Relaxed structures from a DFT study of these cases:
- HfCl4 adsorbed on a full inhibitor layer of aniline (bound by aniline + OH* → C6H6N* + H2O; 4.2 per nm²) on Cu2O(100) with 5.6 bridging OH per nm² (a model of copper's native oxide)
- the reaction [C6H6N]* + HfCl4 → Cl* + [C6H6N]HfCl3 at a full inhibitor layer of aniline (bound by aniline + OH* → C6H6N* + H2O; 4.2 per nm²) on Cu2O(100) with 5.6 bridging OH per nm² (a model of copper's native oxide)
- the reaction O-H* + HfCl4 → O-HfCl3* + HCl at a full inhibitor layer of aniline (bound by aniline + OH* → C6H6N* + H2O; 4.2 per nm²) on Cu2O(100) with 5.6 bridging OH per nm² (a model of copper's native oxide)
- HfCl4 adsorbed on a full inhibitor layer of aniline (bound by aniline + OH* → C6H6N* + H2O; 4.2 per nm²), less one molecule per cell, on Cu2O(100) with 5.6 bridging OH per nm² (a model of copper's native oxide)
- the reaction HfCl4 → HfCl3* + Cl* at a full inhibitor layer of aniline (bound by aniline + OH* → C6H6N* + H2O; 4.2 per nm²), less one molecule per cell, on Cu2O(100) with 5.6 bridging OH per nm² (a model of copper's native oxide)
- the reaction O-H* + HfCl4 → O-HfCl3* + HCl at a full inhibitor layer of aniline (bound by aniline + OH* → C6H6N* + H2O; 4.2 per nm²), less one molecule per cell, on Cu2O(100) with 5.6 bridging OH per nm² (a model of copper's native oxide)
- the reaction [C6H6N]* + HfCl4 → Cl* + [C6H6N]HfCl3 at a full inhibitor layer of aniline (bound by aniline + OH* → C6H6N* + H2O; 4.2 per nm²), less one molecule per cell, on Cu2O(100) with 5.6 bridging OH per nm² (a model of copper's native oxide)

They can include metastable forms and reference structures, such as a clean host or a free molecule. Learned potentials proposed many of the starting structures, and made any amorphous part.

A slab (C36Cl4Cu64H46HfN6O34), relaxed in r2SCAN+rVV10 with the first 56 atoms held:
191
Lattice="11.9648 0 0 0 11.9648 0 0 0 30" pbc="T T F"
H 2.984 0.804 6.008
H 8.967 0.816 6.012
H 5.975 3.802 6.002
H 11.955 3.81 6.005
H 2.991 6.791 6.003
H 8.97 6.787 6
H 5.982 9.79 6.003
H 11.963 9.783 6.015
O 5.976 2.989 6.521
O 11.957 2.994 6.521
O 2.989 5.976 6.522
O 8.971 5.975 6.521
O 5.98 8.975 6.521
O 11.962 8.967 6.53
O 2.984 11.954 6.526
O 8.966 11.963 6.525
Cu 1.565 0.014 7.71
Cu 4.402 0.014 7.711
Cu 7.549 0.019 7.712
Cu 10.384 0.017 7.71
Cu 1.411 3.013 7.706
Cu 4.558 3.011 7.706
Cu 7.394 3.013 7.707
Cu 10.54 3.014 7.707
Cu 1.57 6.001 7.707
Cu 4.406 5.999 7.709
Cu 7.552 5.999 7.706
Cu 10.388 6.001 7.708
Cu 1.416 8.988 7.714
Cu 4.563 8.997 7.707
Cu 7.397 8.995 7.708
Cu 10.542 8.988 7.713
O 5.975 0.001 8.656
O 2.984 2.989 8.651
O 8.967 2.991 8.653
O 5.98 5.982 8.652
O 11.962 5.983 8.652
O 2.992 8.972 8.655
O 8.968 8.971 8.656
O 11.957 11.963 8.655
Cu 2.983 1.487 9.713
Cu 5.978 1.505 9.71
Cu 8.969 1.488 9.714
Cu 11.959 1.503 9.708
Cu 2.985 4.491 9.708
Cu 5.98 4.481 9.716
Cu 8.97 4.493 9.71
Cu 11.96 4.482 9.714
Cu 2.989 7.469 9.715
Cu 5.978 7.486 9.708
Cu 8.969 7.469 9.718
Cu 11.961 7.485 9.71
Cu 2.986 10.476 9.71
Cu 5.977 10.463 9.717
Cu 8.969 10.476 9.71
Cu 11.958 10.46 9.715
O 0.027 2.994 10.79
O 6.008 2.995 10.792
O 2.989 5.975 10.803
O 8.983 5.976 10.807
O 0.002 8.972 10.786
O 5.99 8.973 10.783
O 2.957 11.957 10.779
O 8.946 11.958 10.779
Cu 1.46 0.059 11.842
Cu 4.451 0.07 11.841
Cu 7.446 0.069 11.836
Cu 10.437 0.066 11.845
Cu 1.538 3.02 11.841
Cu 7.521 3.022 11.841
Cu 1.507 8.912 11.844
Cu 7.495 8.915 11.841
Cu 4.522 3.015 11.872
Cu 10.506 3.016 11.869
Cu 4.506 5.941 11.86
Cu 10.498 5.949 11.871
Cu 1.512 5.967 11.918
Cu 7.5 5.962 11.913
Cu 4.503 8.921 11.866
Cu 10.488 8.925 11.879
O 5.946 0.188 12.89
O 11.928 0.17 12.9
O 3.025 2.984 12.927
O 9.008 2.991 12.924
O 2.997 8.809 12.916
O 8.979 8.82 12.925
O 0.006 5.987 12.989
O 5.983 5.973 12.969
Cu 0.107 10.457 13.673
Cu 6.094 10.482 13.666
Cu 2.968 1.326 13.758
Cu 8.948 1.329 13.753
Cu 5.984 7.634 13.827
Cu 3.068 10.437 13.777
Cu 9.068 10.441 13.795
Cu 0.297 1.684 13.913
Cu 6.275 1.691 13.918
Cu 3.117 4.55 13.912
Cu 9.085 4.563 13.9
Cu 3.206 7.233 13.879
Cu 9.202 7.246 13.883
Cu 0.024 7.642 13.862
Cu 0.232 4.41 13.951
Cu 6.188 4.404 13.951
N 6.33 9.108 14.943
O 2.969 11.86 14.946
N 0.359 9.113 14.989
O 8.973 11.872 14.952
N 0.581 3.034 15.203
N 6.551 3.04 15.211
N 3.496 5.886 15.179
N 9.471 5.89 15.176
H 7.33 9.139 15.15
H 1.358 9.175 15.194
H 4.5 5.773 15.333
H 10.471 5.756 15.337
H 1.571 3.137 15.429
H 7.541 3.159 15.428
H 4.069 2.162 15.503
H 10.039 2.234 15.455
H 9.735 11.896 15.548
H 3.723 11.86 15.553
H 1.003 6.711 15.713
H 6.98 6.734 15.682
H 3.965 8.257 15.862
H 10.018 8.183 15.963
C 5.623 9.594 16.081
C 11.603 9.614 16.108
C 10.502 2.47 16.413
C 5.84 2.922 16.434
C 11.82 2.929 16.417
C 8.838 5.978 16.443
C 4.375 9.082 16.436
C 4.539 2.418 16.452
C 2.872 5.959 16.453
C 10.382 9.055 16.494
H 1.076 11.164 16.519
C 1.568 6.436 16.6
C 7.538 6.471 16.577
H 7.133 11.051 16.56
C 6.171 10.635 16.846
C 0.132 10.718 16.821
H 4.592 5.215 17.505
H 10.541 5.224 17.515
C 3.679 9.598 17.524
H 2.876 1.768 17.626
H 8.797 1.879 17.558
C 3.869 2.202 17.645
C 9.805 2.277 17.594
C 0.445 3.243 17.645
C 3.588 5.615 17.602
C 9.542 5.638 17.601
C 9.657 9.59 17.551
C 6.433 3.271 17.651
H 1.453 3.643 17.671
H 7.423 3.715 17.66
C 6.981 6.68 17.831
H 8.716 9.13 17.836
H 2.716 9.173 17.785
C 1.014 6.614 17.86
H 0.014 7.024 17.947
H 5.987 7.104 17.907
C 5.473 11.145 17.93
C 11.364 11.256 17.869
C 10.136 10.704 18.236
C 4.22 10.636 18.273
H 11.741 0.166 18.387
H 5.899 0 18.498
C 10.401 2.573 18.815
C 5.754 3.064 18.847
C 11.703 3.061 18.829
C 4.475 2.519 18.857
C 3.025 5.78 18.861
C 8.976 5.83 18.854
C 1.739 6.288 19.002
C 7.698 6.365 18.981
H 9.545 11.158 19.024
H 3.677 11.046 19.115
H 9.857 2.425 19.74
H 3.608 5.511 19.735
H 9.549 5.564 19.735
H 3.954 2.349 19.792
H 0.218 3.311 19.769
H 6.237 3.343 19.778
H 1.308 6.435 19.984
H 7.267 6.538 19.959
Cl 1.344 9.507 20.298
Cl 9.673 8.56 21.108
Cl 10.884 0.218 21.544
Hf 11.453 9.944 21.584
Cl 0.109 9.464 23.747

A slab (C36Cl4Cu64H46HfN6O34), relaxed in r2SCAN+rVV10 with the first 56 atoms held:
191
Lattice="11.9648 0 0 0 11.9648 0 0 0 30" pbc="T T F"
H 2.984 0.804 6.008
H 8.967 0.816 6.012
H 5.975 3.802 6.002
H 11.955 3.81 6.005
H 2.991 6.791 6.003
H 8.97 6.787 6
H 5.982 9.79 6.003
H 11.963 9.783 6.015
O 5.976 2.989 6.521
O 11.957 2.994 6.521
O 2.989 5.976 6.522
O 8.971 5.975 6.521
O 5.98 8.975 6.521
O 11.962 8.967 6.53
O 2.984 11.954 6.526
O 8.966 11.963 6.525
Cu 1.565 0.014 7.71
Cu 4.402 0.014 7.711
Cu 7.549 0.019 7.712
Cu 10.384 0.017 7.71
Cu 1.411 3.013 7.706
Cu 4.558 3.011 7.706
Cu 7.394 3.013 7.707
Cu 10.54 3.014 7.707
Cu 1.57 6.001 7.707
Cu 4.406 5.999 7.709
Cu 7.552 5.999 7.706
Cu 10.388 6.001 7.708
Cu 1.416 8.988 7.714
Cu 4.563 8.997 7.707
Cu 7.397 8.995 7.708
Cu 10.542 8.988 7.713
O 5.975 0.001 8.656
O 2.984 2.989 8.651
O 8.967 2.991 8.653
O 5.98 5.982 8.652
O 11.962 5.983 8.652
O 2.992 8.972 8.655
O 8.968 8.971 8.656
O 11.957 11.963 8.655
Cu 2.983 1.487 9.713
Cu 5.978 1.505 9.71
Cu 8.969 1.488 9.714
Cu 11.959 1.503 9.708
Cu 2.985 4.491 9.708
Cu 5.98 4.481 9.716
Cu 8.97 4.493 9.71
Cu 11.96 4.482 9.714
Cu 2.989 7.469 9.715
Cu 5.978 7.486 9.708
Cu 8.969 7.469 9.718
Cu 11.961 7.485 9.71
Cu 2.986 10.476 9.71
Cu 5.977 10.463 9.717
Cu 8.969 10.476 9.71
Cu 11.958 10.46 9.715
O 0.02 2.993 10.789
O 6.015 2.995 10.793
O 2.997 5.974 10.802
O 8.981 5.977 10.807
O 5.993 8.973 10.785
O 11.963 8.972 10.788
O 2.95 11.957 10.779
O 8.951 11.958 10.779
Cu 1.456 0.057 11.846
Cu 4.449 0.07 11.833
Cu 7.45 0.073 11.833
Cu 1.53 3.011 11.84
Cu 7.525 3.035 11.847
Cu 1.507 8.91 11.84
Cu 7.497 8.909 11.846
Cu 10.439 0.062 11.85
Cu 4.525 3.01 11.868
Cu 10.506 3.024 11.878
Cu 4.516 5.945 11.86
Cu 10.497 5.947 11.867
Cu 1.517 5.961 11.912
Cu 7.501 5.971 11.916
Cu 4.503 8.922 11.865
Cu 10.483 8.919 11.883
O 5.946 0.193 12.878
O 11.927 0.159 12.909
O 3.02 2.972 12.917
O 9.008 3.02 12.937
O 2.996 8.807 12.915
O 8.977 8.806 12.934
O 0.008 5.97 12.978
O 5.988 5.986 12.976
Cu 0.133 10.447 13.676
Cu 6.073 10.487 13.661
Cu 2.972 1.322 13.762
Cu 8.961 1.359 13.757
Cu 5.98 7.643 13.84
Cu 3.077 10.432 13.782
Cu 9.05 10.44 13.783
Cu 0.279 1.673 13.923
Cu 6.271 1.697 13.903
Cu 0.205 4.392 13.946
Cu 6.194 4.414 13.947
Cu 3.121 4.538 13.896
Cu 9.126 4.578 13.931
Cu 3.21 7.228 13.869
Cu 9.223 7.235 13.895
Cu 0.026 7.623 13.851
O 2.991 11.858 14.949
O 8.945 11.883 14.927
N 0.37 9.088 14.977
N 6.304 9.125 14.953
N 0.564 3.027 15.207
N 6.554 3.042 15.197
N 3.505 5.873 15.16
N 9.516 5.902 15.213
H 1.367 9.127 15.195
H 7.304 9.174 15.159
H 4.511 5.762 15.308
H 1.558 3.135 15.412
H 7.547 3.151 15.407
H 10.517 5.774 15.374
H 4.062 2.188 15.511
H 10.024 2.212 15.536
H 3.754 11.866 15.545
H 9.679 11.884 15.558
H 1.012 6.681 15.702
H 7.051 6.803 15.7
H 3.978 8.204 15.898
H 9.949 8.268 15.869
C 5.59 9.597 16.093
C 11.606 9.606 16.085
C 5.854 2.924 16.425
C 11.832 2.923 16.438
C 2.889 5.946 16.437
C 10.341 9.118 16.417
C 4.547 2.433 16.456
C 10.517 2.454 16.477
C 8.875 5.979 16.475
C 4.365 9.044 16.465
H 7.049 11.114 16.547
C 1.585 6.421 16.589
C 7.582 6.497 16.598
H 1.151 11.062 16.572
C 0.171 10.669 16.832
C 6.105 10.664 16.845
C 9.599 9.7 17.438
H 4.617 5.21 17.482
H 2.891 1.797 17.647
C 0.491 3.25 17.646
C 6.465 3.259 17.637
H 1.494 3.663 17.639
H 7.461 3.689 17.634
H 10.547 5.17 17.56
C 3.614 5.611 17.583
C 9.551 5.592 17.635
C 3.664 9.537 17.56
H 8.857 1.851 17.678
C 3.889 2.221 17.656
C 9.863 2.257 17.681
H 8.62 9.298 17.678
C 6.996 6.662 17.843
H 2.721 9.077 17.838
C 1.041 6.613 17.852
H 0.04 7.019 17.942
H 6.006 7.1 17.912
C 5.402 11.153 17.936
C 11.393 11.245 17.85
C 10.112 10.779 18.148
C 4.175 10.597 18.299
H 11.803 0.123 18.397
H 5.807 0.023 18.497
C 5.797 3.058 18.84
C 3.063 5.792 18.844
C 4.512 2.528 18.862
C 10.497 2.553 18.884
C 11.791 3.062 18.853
C 8.947 5.728 18.88
H 9.527 11.25 18.93
C 1.779 6.306 18.99
C 7.672 6.27 18.996
H 3.629 10.988 19.149
H 3.651 5.53 19.716
H 4 2.361 19.802
H 9.988 2.396 19.827
H 0.333 3.324 19.776
H 6.294 3.326 19.766
H 9.486 5.397 19.762
H 7.191 6.359 19.963
H 1.358 6.464 19.975
Cl 11.038 8.264 20.45
Cl 7.395 9.571 20.421
Hf 9.085 8.567 21.626
Cl 8.394 6.578 22.576
Cl 9.581 9.985 23.368

A slab (C36Cl4Cu64H46HfN6O34), relaxed in r2SCAN+rVV10 with the first 56 atoms held:
191
Lattice="11.9648 0 0 0 11.9648 0 0 0 30" pbc="T T F"
H 2.984 0.804 6.008
H 8.967 0.816 6.012
H 5.975 3.802 6.002
H 11.955 3.81 6.005
H 2.991 6.791 6.003
H 8.97 6.787 6
H 5.982 9.79 6.003
H 11.963 9.783 6.015
O 5.976 2.989 6.521
O 11.957 2.994 6.521
O 2.989 5.976 6.522
O 8.971 5.975 6.521
O 5.98 8.975 6.521
O 11.962 8.967 6.53
O 2.984 11.954 6.526
O 8.966 11.963 6.525
Cu 1.565 0.014 7.71
Cu 4.402 0.014 7.711
Cu 7.549 0.019 7.712
Cu 10.384 0.017 7.71
Cu 1.411 3.013 7.706
Cu 4.558 3.011 7.706
Cu 7.394 3.013 7.707
Cu 10.54 3.014 7.707
Cu 1.57 6.001 7.707
Cu 4.406 5.999 7.709
Cu 7.552 5.999 7.706
Cu 10.388 6.001 7.708
Cu 1.416 8.988 7.714
Cu 4.563 8.997 7.707
Cu 7.397 8.995 7.708
Cu 10.542 8.988 7.713
O 5.975 0.001 8.656
O 2.984 2.989 8.651
O 8.967 2.991 8.653
O 5.98 5.982 8.652
O 11.962 5.983 8.652
O 2.992 8.972 8.655
O 8.968 8.971 8.656
O 11.957 11.963 8.655
Cu 2.983 1.487 9.713
Cu 5.978 1.505 9.71
Cu 8.969 1.488 9.714
Cu 11.959 1.503 9.708
Cu 2.985 4.491 9.708
Cu 5.98 4.481 9.716
Cu 8.97 4.493 9.71
Cu 11.96 4.482 9.714
Cu 2.989 7.469 9.715
Cu 5.978 7.486 9.708
Cu 8.969 7.469 9.718
Cu 11.961 7.485 9.71
Cu 2.986 10.476 9.71
Cu 5.977 10.463 9.717
Cu 8.969 10.476 9.71
Cu 11.958 10.46 9.715
O 0.023 2.993 10.787
O 6.005 2.996 10.792
O 2.994 5.974 10.803
O 8.998 5.977 10.807
O 0.004 8.972 10.79
O 5.986 8.973 10.784
O 2.938 11.956 10.781
O 8.965 11.959 10.78
Cu 4.44 0.079 11.831
Cu 7.456 0.085 11.822
Cu 1.528 2.997 11.843
Cu 7.52 3.043 11.836
Cu 7.497 8.92 11.835
Cu 1.452 0.018 11.862
Cu 10.451 0.037 11.857
Cu 4.516 2.994 11.867
Cu 10.512 3.03 11.877
Cu 4.521 5.94 11.852
Cu 1.519 5.973 11.92
Cu 7.512 5.973 11.91
Cu 10.509 5.964 11.878
Cu 1.5 8.913 11.858
Cu 4.496 8.93 11.867
Cu 10.496 8.927 11.893
O 11.928 0.088 12.936
O 5.946 0.217 12.86
O 3.015 2.934 12.92
O 9.006 3.035 12.919
O 2.993 8.817 12.923
O 8.977 8.835 12.924
O 0.016 6.005 12.998
O 5.997 5.984 12.967
Cu 6.077 10.513 13.642
Cu 8.962 1.373 13.735
Cu 0.123 10.383 13.734
Cu 2.961 1.292 13.783
Cu 6.01 7.642 13.829
Cu 3.064 10.431 13.806
Cu 9.056 10.465 13.778
Cu 0.278 1.635 13.904
Cu 6.282 1.708 13.906
Cu 0.221 4.403 13.929
Cu 6.223 4.415 13.947
Cu 3.16 4.505 13.88
Cu 9.086 4.594 13.918
Cu 3.239 7.23 13.853
Cu 9.2 7.267 13.89
Cu 0.023 7.643 13.908
N 6.313 9.144 14.922
O 8.963 11.908 14.921
O 2.978 11.844 14.99
N 3.571 5.856 15.111
N 0.367 9.066 15.097
H 7.311 9.2 15.137
N 0.572 3.011 15.162
N 6.581 3.045 15.203
H 4.581 5.764 15.238
N 9.483 5.924 15.189
H 10.486 5.788 15.331
H 1.364 9.13 15.306
H 1.567 3.105 15.37
H 7.575 3.152 15.41
H 4.111 2.138 15.544
H 10.016 2.261 15.475
H 9.716 11.931 15.528
H 3.749 11.845 15.577
H 1.054 6.544 15.687
H 7.027 6.847 15.763
H 4.038 8.139 15.899
H 9.894 8.333 15.913
C 5.585 9.605 16.061
C 11.599 9.609 16.175
C 10.509 2.481 16.421
C 5.885 2.939 16.437
C 11.836 2.913 16.393
C 2.978 5.919 16.399
C 4.59 2.421 16.481
C 8.88 6.023 16.472
C 4.391 9.002 16.453
C 10.301 9.171 16.469
H 6.975 11.197 16.478
C 1.656 6.326 16.567
C 7.6 6.558 16.641
H 1.189 11.001 16.717
C 6.058 10.704 16.793
C 0.185 10.653 16.943
H 4.769 5.307 17.415
C 9.544 9.8 17.445
H 10.583 5.204 17.493
C 3.745 5.644 17.532
H 8.816 1.944 17.609
C 9.837 2.31 17.62
C 0.499 3.21 17.607
C 6.492 3.315 17.639
H 1.517 3.587 17.606
H 7.477 3.77 17.623
C 9.602 5.651 17.608
C 3.683 9.472 17.554
H 8.534 9.456 17.641
H 2.948 1.783 17.692
C 3.937 2.228 17.689
C 1.126 6.502 17.837
C 7.082 6.769 17.912
H 0.108 6.854 17.943
H 2.769 8.968 17.852
C 5.35 11.168 17.893
C 11.393 11.282 17.913
H 6.103 7.223 18.017
C 10.075 10.873 18.165
C 4.157 10.559 18.278
H 5.729 0.054 18.445
H 11.806 0.16 18.454
C 10.468 2.594 18.827
C 11.782 3.049 18.809
C 5.832 3.126 18.848
C 3.208 5.807 18.801
H 9.43 11.488 18.788
C 4.556 2.574 18.885
C 9.073 5.846 18.877
C 1.9 6.246 18.965
C 7.816 6.417 19.04
H 3.611 10.924 19.139
H 0.324 3.287 19.737
H 3.827 5.595 19.666
H 9.659 5.555 19.741
H 4.048 2.422 19.83
H 9.944 2.463 19.765
H 6.326 3.424 19.767
H 1.487 6.393 19.955
H 7.411 6.588 20.03
Cl 11.399 8.365 20.121
Cl 7.659 9.921 20.337
Hf 9.909 9.937 20.943
Cl 10.824 0.071 21.335
Cl 9.71 9.159 23.108

A slab (C36Cu64H46N6O34), relaxed in r2SCAN+rVV10 with the first 56 atoms held:
186
Lattice="11.9648 0 0 0 11.9648 0 0 0 27.5" pbc="T T F"
H 2.984 0.804 6.008
H 8.967 0.816 6.012
H 5.975 3.802 6.002
H 11.955 3.81 6.005
H 2.991 6.791 6.003
H 8.97 6.787 6
H 5.982 9.79 6.003
H 11.963 9.783 6.015
O 5.976 2.989 6.521
O 11.957 2.994 6.521
O 2.989 5.976 6.522
O 8.971 5.975 6.521
O 5.98 8.975 6.521
O 11.962 8.967 6.53
O 2.984 11.954 6.526
O 8.966 11.963 6.525
Cu 1.565 0.014 7.71
Cu 4.402 0.014 7.711
Cu 7.549 0.019 7.711
Cu 10.384 0.017 7.71
Cu 1.411 3.013 7.706
Cu 4.558 3.011 7.706
Cu 7.394 3.013 7.707
Cu 10.54 3.014 7.707
Cu 1.57 6.001 7.706
Cu 4.406 5.999 7.708
Cu 7.552 5.999 7.706
Cu 10.388 6.001 7.708
Cu 1.416 8.988 7.714
Cu 4.563 8.997 7.706
Cu 7.397 8.995 7.708
Cu 10.542 8.988 7.713
O 5.975 0.001 8.656
O 2.984 2.989 8.651
O 8.967 2.991 8.653
O 5.98 5.982 8.652
O 11.962 5.983 8.652
O 2.992 8.972 8.655
O 8.968 8.971 8.656
O 11.957 11.963 8.655
Cu 2.983 1.487 9.713
Cu 5.978 1.505 9.71
Cu 8.969 1.488 9.714
Cu 11.959 1.503 9.708
Cu 2.985 4.491 9.708
Cu 5.98 4.481 9.716
Cu 8.97 4.493 9.71
Cu 11.96 4.482 9.714
Cu 2.989 7.469 9.715
Cu 5.978 7.486 9.708
Cu 8.969 7.469 9.718
Cu 11.961 7.485 9.71
Cu 2.986 10.476 9.71
Cu 5.977 10.463 9.717
Cu 8.969 10.476 9.71
Cu 11.958 10.46 9.715
O 0.027 2.994 10.79
O 6.01 2.995 10.793
O 2.995 5.975 10.803
O 8.977 5.976 10.807
O 0.009 8.973 10.787
O 5.99 8.973 10.785
O 2.959 11.957 10.779
O 8.949 11.958 10.779
Cu 1.467 0.068 11.845
Cu 4.456 0.072 11.838
Cu 7.453 0.072 11.841
Cu 10.442 0.069 11.841
Cu 1.539 3.02 11.841
Cu 7.522 3.022 11.844
Cu 1.516 8.917 11.844
Cu 7.499 8.914 11.839
Cu 4.524 3.016 11.871
Cu 10.509 3.018 11.873
Cu 4.511 5.944 11.863
Cu 10.494 5.949 11.865
Cu 1.515 5.969 11.913
Cu 7.497 5.964 11.917
Cu 4.506 8.925 11.871
Cu 10.49 8.924 11.875
O 5.95 0.192 12.889
O 11.932 0.184 12.898
O 3.024 2.992 12.927
O 9.009 2.995 12.929
O 3.002 8.82 12.924
O 8.981 8.817 12.923
O 0.005 5.981 12.977
O 5.984 5.972 12.978
Cu 0.124 10.478 13.676
Cu 6.101 10.486 13.666
Cu 2.996 1.342 13.772
Cu 8.976 1.341 13.765
Cu 0.03 7.636 13.845
Cu 6.013 7.63 13.839
Cu 3.092 10.447 13.786
Cu 9.081 10.444 13.785
Cu 0.29 1.695 13.914
Cu 6.275 1.693 13.919
Cu 0.215 4.407 13.946
Cu 3.117 4.557 13.91
Cu 9.104 4.559 13.915
Cu 3.215 7.238 13.877
Cu 9.198 7.238 13.878
Cu 6.205 4.405 13.955
N 6.354 9.114 14.943
O 8.996 11.873 14.948
N 0.369 9.111 14.962
O 3.017 11.874 14.953
H 7.356 9.156 15.14
N 0.586 3.041 15.201
N 6.57 3.037 15.209
N 3.507 5.89 15.175
N 9.492 5.893 15.181
H 1.369 9.151 15.166
H 4.512 5.772 15.32
H 10.497 5.776 15.326
H 7.566 3.143 15.409
H 1.582 3.151 15.397
H 3.781 11.876 15.547
H 9.755 11.88 15.548
H 4.075 2.2 15.556
H 10.065 2.183 15.557
H 1.021 6.725 15.723
H 7.011 6.743 15.732
H 4.015 8.229 15.885
H 9.968 8.254 15.871
C 5.653 9.589 16.09
C 11.628 9.584 16.106
C 5.883 2.928 16.445
C 11.868 2.931 16.439
C 4.574 2.444 16.494
C 10.563 2.437 16.492
C 2.898 5.981 16.453
C 8.882 5.982 16.459
C 4.418 9.057 16.459
C 10.38 9.069 16.456
C 1.598 6.468 16.608
C 7.585 6.477 16.616
H 1.172 11.037 16.599
H 7.145 11.071 16.555
C 6.192 10.638 16.85
C 0.211 10.615 16.883
H 4.625 5.24 17.497
H 10.604 5.227 17.501
C 0.533 3.277 17.638
C 6.512 3.264 17.648
H 1.529 3.707 17.618
H 7.51 3.688 17.632
C 3.626 5.649 17.599
C 9.607 5.64 17.604
C 3.727 9.559 17.556
C 9.687 9.569 17.554
H 2.929 1.825 17.709
H 8.926 1.809 17.714
C 3.93 2.24 17.703
C 9.924 2.234 17.705
H 2.774 9.116 17.829
H 8.726 9.139 17.814
C 1.064 6.679 17.872
C 7.05 6.682 17.881
C 5.497 11.137 17.942
H 0.067 7.096 17.963
H 6.057 7.106 17.974
C 11.479 11.114 17.974
C 4.258 10.606 18.299
C 10.229 10.598 18.314
H 5.915 -0.001 18.504
H 11.904 11.93 18.548
C 4.57 2.547 18.9
C 10.565 2.552 18.898
C 5.858 3.071 18.86
C 11.849 3.085 18.852
C 3.082 5.845 18.861
C 9.064 5.833 18.867
C 1.805 6.374 19.01
C 7.789 6.367 19.017
H 3.717 11.006 19.148
H 9.686 10.997 19.163
H 3.673 5.585 19.732
H 9.653 5.566 19.737
H 4.069 2.386 19.847
H 10.067 2.392 19.847
H 6.369 3.339 19.778
H 0.394 3.362 19.768
H 1.389 6.548 19.995
H 7.374 6.538 20.004
